Relaxed structures from a DFT study of Si on N's site at the I2 stacking fault on (0001) in AlN (P63mc)

They can include metastable forms and reference structures, such as a clean host or a free molecule. Learned potentials proposed many of the starting structures, and made any amorphous part.

A guest at one site (Al120N119Si, charge -1), relaxed in r2SCAN:
240
Lattice="9.3213 -5.3817 0 0 10.7633 0 -1.5536 -0.8969 24.9637" pbc="T T T"
N 4.692 -2.709 1.872
N 7.729 -2.574 1.867
Si -0.004 0.002 1.869
N 3.221 -0.025 1.867
N 6.211 0.002 1.853
N 7.682 2.605 1.867
N 4.622 2.673 1.872
N 1.585 2.808 1.867
N -0.004 5.424 1.872
N 3.104 5.384 1.853
N 6.094 5.357 1.867
N 1.632 7.987 1.867
Al 6.256 -3.612 2.462
Al 4.724 -0.924 2.468
Al 7.756 -0.822 2.468
Al 3.058 1.77 2.462
Al 6.152 1.752 2.468
Al 4.59 4.458 2.468
Al 1.559 4.559 2.468
Al 3.162 7.134 2.468
Al -0.004 7.23 2.462
Al 1.793 -1.035 2.576
Al -0.004 2.076 2.576
Al 7.521 4.347 2.576
N 6.222 -3.592 4.375
N 4.681 -0.905 4.376
N 7.761 -0.87 4.376
N 3.092 1.789 4.375
N 6.19 1.781 4.376
N 1.553 4.512 4.376
N 4.634 4.477 4.376
N -0.004 7.191 4.375
N 3.124 7.162 4.376
N 1.639 -0.946 4.467
N -0.004 1.899 4.467
N 7.675 4.435 4.467
Al -0.004 0.002 4.791
Al 4.667 -2.694 4.962
Al 7.745 -2.659 4.996
Al 3.139 0.003 4.996
Al 6.211 0.002 4.976
Al 1.569 2.722 4.996
Al 4.647 2.687 4.962
Al 7.748 2.662 4.996
Al -0.004 5.395 4.962
Al 3.104 5.384 4.976
Al 6.176 5.385 4.996
Al 1.566 8.043 4.996
N -0.004 0.002 6.794
N 4.655 -2.688 6.865
N 7.746 -2.677 6.887
N 3.123 0.012 6.887
N 6.211 0.002 6.873
N 1.568 2.705 6.887
N 4.66 2.694 6.865
N 7.763 2.671 6.887
N -0.004 5.381 6.865
N 3.104 5.384 6.873
N 6.191 5.393 6.887
N 1.551 8.053 6.887
Al 1.54 -0.889 7.406
Al -0.004 1.784 7.406
Al 7.774 4.492 7.406
Al 6.203 -3.582 7.463
Al 4.662 -0.898 7.46
Al 7.765 -0.89 7.46
Al 3.111 1.8 7.463
Al 6.206 1.794 7.46
Al 1.55 4.492 7.46
Al 4.653 4.484 7.461
Al -0.004 7.169 7.463
Al 3.108 7.175 7.46
N 1.548 -0.894 9.324
N -0.004 1.793 9.324
N 7.766 4.488 9.324
N 6.208 -3.585 9.356
N 4.66 -0.899 9.355
N 7.766 -0.891 9.355
N 3.106 1.797 9.356
N 6.206 1.795 9.355
N 1.548 4.491 9.355
N 4.654 4.483 9.355
N -0.004 7.175 9.356
N 3.108 7.177 9.355
Al 4.659 -2.69 9.941
Al 7.769 -2.691 9.923
Al -0.004 0.002 9.912
Al 3.099 -0.001 9.923
Al 6.211 0.002 9.939
Al 1.545 2.69 9.923
Al 4.656 2.692 9.941
Al 7.763 2.698 9.923
Al -0.004 5.386 9.941
Al 3.104 5.384 9.939
Al 6.215 5.38 9.923
Al 1.55 8.08 9.923
N 4.658 -2.69 11.846
N 7.767 -2.69 11.835
N -0.004 0.002 11.828
N 3.102 0 11.835
N 6.211 0.002 11.844
N 1.548 2.692 11.835
N 4.656 2.692 11.846
N 7.763 2.695 11.836
N -0.004 5.385 11.846
N 3.104 5.384 11.844
N 6.212 5.381 11.836
N 1.55 8.077 11.835
Al 7.766 -4.484 12.435
Al 3.103 -1.792 12.439
Al 6.214 -1.794 12.44
Al 1.548 0.898 12.434
Al 4.655 0.897 12.44
Al 7.764 0.902 12.441
Al -0.003 3.589 12.439
Al 3.101 3.589 12.44
Al 6.211 3.59 12.441
Al 1.55 6.284 12.44
Al 4.66 6.278 12.441
Al -0.004 8.973 12.435
N 7.765 -4.484 14.342
N 3.103 -1.792 14.344
N 6.212 -1.793 14.344
N 1.549 0.898 14.341
N 4.656 0.898 14.344
N 7.764 0.901 14.346
N -0.003 3.589 14.344
N 3.102 3.59 14.344
N 6.211 3.59 14.346
N 1.55 6.282 14.344
N 4.659 6.279 14.346
N -0.004 8.972 14.342
Al 6.212 -3.586 14.948
Al 1.55 -0.895 14.947
Al 4.658 -0.896 14.947
Al 7.765 -0.895 14.946
Al -0.004 1.796 14.947
Al 3.103 1.795 14.945
Al 6.209 1.796 14.949
Al 1.549 4.487 14.947
Al 4.656 4.485 14.949
Al 7.764 4.487 14.949
Al -0.003 7.179 14.948
Al 3.104 7.178 14.946
N 6.212 -3.585 16.838
N 1.551 -0.896 16.838
N 4.657 -0.895 16.835
N 7.764 -0.896 16.833
N -0.004 1.797 16.838
N 3.104 1.796 16.833
N 6.209 1.795 16.839
N 1.55 4.487 16.835
N 4.656 4.485 16.839
N 7.764 4.487 16.841
N -0.002 7.178 16.838
N 3.103 7.178 16.833
Al 7.765 -4.482 17.435
Al 3.106 -1.794 17.433
Al 6.211 -1.789 17.433
Al 1.552 0.9 17.429
Al 4.654 0.897 17.433
Al 7.764 0.896 17.429
Al -0.004 3.593 17.433
Al 3.1 3.588 17.433
Al 6.209 3.589 17.435
Al 1.553 6.279 17.433
Al 4.655 6.282 17.429
Al -0.002 8.971 17.435
N 7.764 -4.479 19.326
N 3.109 -1.795 19.32
N 6.211 -1.785 19.32
N 1.554 0.901 19.312
N 4.651 0.896 19.32
N 7.764 0.894 19.312
N -0.004 3.596 19.32
N 3.098 3.586 19.32
N 6.208 3.588 19.326
N 1.556 6.277 19.32
N 4.653 6.283 19.312
N -0.001 8.97 19.326
Al 6.2 -3.579 19.912
Al 1.561 -0.89 19.912
Al 4.657 -0.895 19.932
Al 7.764 -0.894 19.931
Al 0.007 1.803 19.912
Al 3.103 1.795 19.931
Al 6.21 1.783 19.912
Al 1.55 4.487 19.932
Al 4.646 4.492 19.912
Al 7.764 4.487 19.919
Al -0.003 7.165 19.912
Al 3.104 7.177 19.931
N 6.192 -3.573 21.79
N 1.571 -0.885 21.79
N 4.657 -0.895 21.82
N 7.764 -0.894 21.821
N 0.016 1.809 21.79
N 3.103 1.795 21.821
N 6.209 1.773 21.79
N 1.55 4.487 21.82
N 4.636 4.497 21.79
N 7.764 4.487 21.812
N -0.002 7.154 21.79
N 3.104 7.177 21.821
Al 7.764 -4.443 22.352
Al 3.106 -1.793 22.43
Al 6.21 -1.789 22.43
Al 1.547 0.897 22.429
Al 4.655 0.897 22.43
Al 7.764 0.902 22.429
Al -0.003 3.593 22.43
Al 3.101 3.589 22.43
Al 6.176 3.57 22.352
Al 1.552 6.279 22.43
Al 4.66 6.279 22.429
Al 0.031 8.951 22.353
N 7.764 -4.414 24.202
N 6.152 3.556 24.202
N 0.056 8.937 24.202
N 3.112 -1.801 24.319
N 6.214 -1.78 24.319
N 1.534 0.89 24.329
N 4.645 0.896 24.319
N 7.764 0.918 24.329
N -0.007 3.602 24.319
N 3.095 3.581 24.319
N 1.562 6.278 24.319
N 4.673 6.271 24.329
Al 7.764 4.487 24.607
Al 6.231 -3.584 24.932
Al 1.542 -0.914 24.932
Al 4.657 -0.895 24.923
Al 7.764 -0.879 24.933
Al -0.024 1.798 24.932
Al 3.09 1.788 24.933
Al 6.198 1.813 24.932
Al 1.55 4.487 24.923
Al 4.665 4.468 24.932
Al 0.009 7.194 24.932
Al 3.118 7.169 24.933

A guest at one site (Al120N119Si, charge -1), relaxed in r2SCAN:
240
Lattice="9.3213 -5.3817 0 0 10.7633 0 -1.5536 -0.8969 24.9637" pbc="T T T"
Al 3.11 -0.282 0.085
Al 1.314 2.829 0.085
Al 4.907 2.829 0.085
N 4.667 -2.718 1.885
N 7.748 -2.683 1.885
N 0.015 0.005 1.885
N 6.206 0.005 1.885
N 7.794 2.699 1.885
N -0.017 5.395 1.885
N 3.11 5.367 1.885
N 6.238 5.395 1.885
N 1.554 8.045 1.885
N 3.11 -0.105 1.976
N 1.468 2.741 1.976
N 4.753 2.741 1.976
Al 3.11 1.792 2.3
Al 6.217 -3.589 2.485
Al 1.538 -0.928 2.506
Al 4.683 -0.928 2.506
Al 7.761 -0.893 2.472
Al -0.032 1.791 2.506
Al 6.253 1.791 2.506
Al 1.541 4.514 2.506
Al 4.68 4.514 2.506
Al 7.781 4.489 2.472
Al 0.003 7.174 2.485
Al 3.11 7.163 2.472
N 3.11 1.792 4.303
N 6.217 -3.589 4.383
N 1.539 -0.911 4.396
N 4.682 -0.911 4.396
N 7.773 -0.9 4.375
N -0.016 1.782 4.396
N 6.237 1.782 4.396
N 1.556 4.505 4.396
N 4.665 4.505 4.396
N 7.769 4.482 4.375
N 0.003 7.174 4.383
N 3.11 7.177 4.375
Al 3.11 0.01 4.916
Al 1.567 2.683 4.916
Al 4.654 2.683 4.916
Al 4.664 -2.698 4.97
Al 7.767 -2.69 4.97
Al -0.004 -0.006 4.973
Al 6.225 -0.006 4.973
Al 7.775 2.692 4.97
Al -0.001 5.382 4.97
Al 3.11 5.388 4.973
Al 6.222 5.382 4.97
Al 1.557 8.066 4.97
N 3.11 0.001 6.833
N 1.559 2.688 6.833
N 4.661 2.688 6.833
N 4.663 -2.697 6.864
N 7.768 -2.689 6.864
N 0.001 -0.003 6.866
N 6.22 -0.003 6.866
N 7.774 2.692 6.864
N -0.001 5.381 6.864
N 3.11 5.383 6.866
N 6.222 5.381 6.864
N 1.558 8.067 6.864
Al 6.217 -3.589 7.448
Al 1.562 -0.896 7.433
Al 4.659 -0.896 7.432
Al 0.008 1.795 7.433
Al 3.11 1.792 7.423
Al 6.213 1.795 7.432
Al 1.556 4.477 7.432
Al 4.664 4.477 7.432
Al 0.003 7.174 7.448
Al 7.77 -0.898 7.45
Al 7.772 4.484 7.45
Al 3.11 7.172 7.45
N 6.217 -3.589 9.341
N 1.559 -0.898 9.332
N 4.661 -0.898 9.331
N 7.771 -0.899 9.342
N 0.005 1.794 9.332
N 3.11 1.792 9.325
N 6.216 1.794 9.331
N 1.556 4.48 9.331
N 4.665 4.481 9.331
N 7.772 4.483 9.342
N 0.003 7.174 9.341
N 3.11 7.173 9.342
Al 4.663 -2.69 9.924
Al 7.773 -2.693 9.924
Al 0.006 0 9.921
Al 3.11 0 9.921
Al 6.215 0 9.92
Al 1.558 2.688 9.921
Al 4.662 2.688 9.919
Al 7.769 2.688 9.924
Al 0.005 5.378 9.924
Al 3.11 5.377 9.92
Al 6.216 5.379 9.924
Al 1.557 8.073 9.924
N 4.663 -2.691 11.829
N 7.772 -2.693 11.829
N 0.004 -0.001 11.83
N 3.11 -0.001 11.828
N 6.217 -0.001 11.827
N 1.558 2.688 11.828
N 4.663 2.688 11.826
N 7.77 2.688 11.829
N 0.004 5.379 11.829
N 3.11 5.379 11.827
N 6.217 5.38 11.829
N 1.557 8.072 11.829
Al 7.771 -4.487 12.434
Al 3.11 -1.795 12.434
Al 6.218 -1.795 12.431
Al 1.557 0.895 12.435
Al 4.664 0.896 12.433
Al 7.771 0.894 12.432
Al 0.004 3.585 12.434
Al 3.111 3.586 12.433
Al 6.216 3.585 12.431
Al 1.557 6.277 12.431
Al 4.663 6.277 12.432
Al 0.003 8.967 12.434
N 7.77 -4.486 14.336
N 3.11 -1.796 14.336
N 6.218 -1.796 14.331
N 1.557 0.895 14.339
N 4.665 0.896 14.336
N 7.771 0.895 14.332
N 0.002 3.586 14.336
N 3.112 3.586 14.336
N 6.216 3.585 14.331
N 1.557 6.278 14.331
N 4.663 6.277 14.332
N 0.003 8.967 14.336
Al 6.214 -3.588 14.942
Al 1.556 -0.9 14.945
Al 4.666 -0.9 14.938
Al 7.768 -0.897 14.942
Al 0.002 1.793 14.945
Al 3.112 1.793 14.945
Al 6.22 1.794 14.942
Al 1.557 4.486 14.938
Al 4.667 4.485 14.942
Al 7.768 4.481 14.939
Al 0.003 7.17 14.942
Al 3.11 7.171 14.942
N 6.212 -3.586 16.829
N 1.557 -0.902 16.835
N 4.668 -0.901 16.822
N 7.765 -0.896 16.829
N 0 1.794 16.835
N 3.113 1.794 16.835
N 6.223 1.796 16.829
N 1.557 4.488 16.822
N 4.67 4.486 16.829
N 7.766 4.48 16.822
N 0.003 7.167 16.829
N 3.11 7.167 16.829
Al 7.76 -4.492 17.421
Al 3.121 -1.803 17.421
Al 6.217 -1.795 17.44
Al 1.557 0.895 17.428
Al 4.675 0.89 17.421
Al 7.771 0.895 17.44
Al 0.002 3.598 17.421
Al 3.111 3.598 17.421
Al 6.218 3.586 17.44
Al 1.557 6.276 17.44
Al 4.664 6.277 17.44
Al -0.007 8.961 17.421
N 7.75 -4.496 19.299
N 3.129 -1.809 19.299
N 6.217 -1.795 19.33
N 1.557 0.895 19.321
N 4.685 0.885 19.299
N 7.771 0.895 19.329
N 0.001 3.609 19.299
N 3.112 3.609 19.299
N 6.218 3.586 19.33
N 1.557 6.276 19.33
N 4.664 6.277 19.329
N -0.016 8.955 19.299
Al 6.215 -3.588 19.939
Al 1.557 -0.939 19.861
Al 4.661 -0.897 19.938
Al 7.769 -0.897 19.939
Al -0.031 1.812 19.861
Al 3.145 1.812 19.861
Al 6.22 1.793 19.939
Al 1.557 4.48 19.938
Al 4.666 4.485 19.939
Al 7.774 4.485 19.938
Al 0.003 7.171 19.939
Al 3.111 7.171 19.939
N 1.557 -0.967 21.711
N -0.056 1.826 21.711
N 3.169 1.826 21.711
N 6.209 -3.581 21.828
N 4.648 -0.889 21.838
N 7.759 -0.896 21.828
N 6.226 1.801 21.828
N 1.557 4.464 21.838
N 4.676 4.486 21.828
N 7.787 4.492 21.838
N 0.006 7.162 21.828
N 3.107 7.162 21.828
Al 1.557 0.895 22.116
Al 7.779 -4.468 22.441
Al 3.09 -1.798 22.441
Al 6.203 -1.788 22.442
Al 4.655 0.914 22.441
Al 7.771 0.895 22.432
Al -0.009 3.569 22.441
Al 3.122 3.569 22.441
Al 6.231 3.594 22.442
Al 1.557 6.261 22.442
Al 4.664 6.277 22.432
Al 0.024 8.965 22.441
N 7.654 -4.459 24.34
N 3.145 -1.911 24.34
N 6.182 -1.775 24.345
Si 1.557 0.895 24.343
N 4.781 0.922 24.34
N 7.771 0.895 24.326
N 6.252 3.606 24.345
N -0.079 3.674 24.34
N 3.192 3.674 24.34
N 1.557 6.236 24.345
N 4.664 6.277 24.326
N -0.032 8.853 24.34
Al 6.15 -3.561 24.941
Al -1.505 -0.873 24.934
Al 4.618 -0.873 24.934
Al 7.712 -0.855 24.941
Al 6.285 1.821 24.941
Al 1.557 4.431 24.934
Al 4.722 4.527 24.941
Al -0.005 7.101 24.941
Al 3.119 7.101 24.941
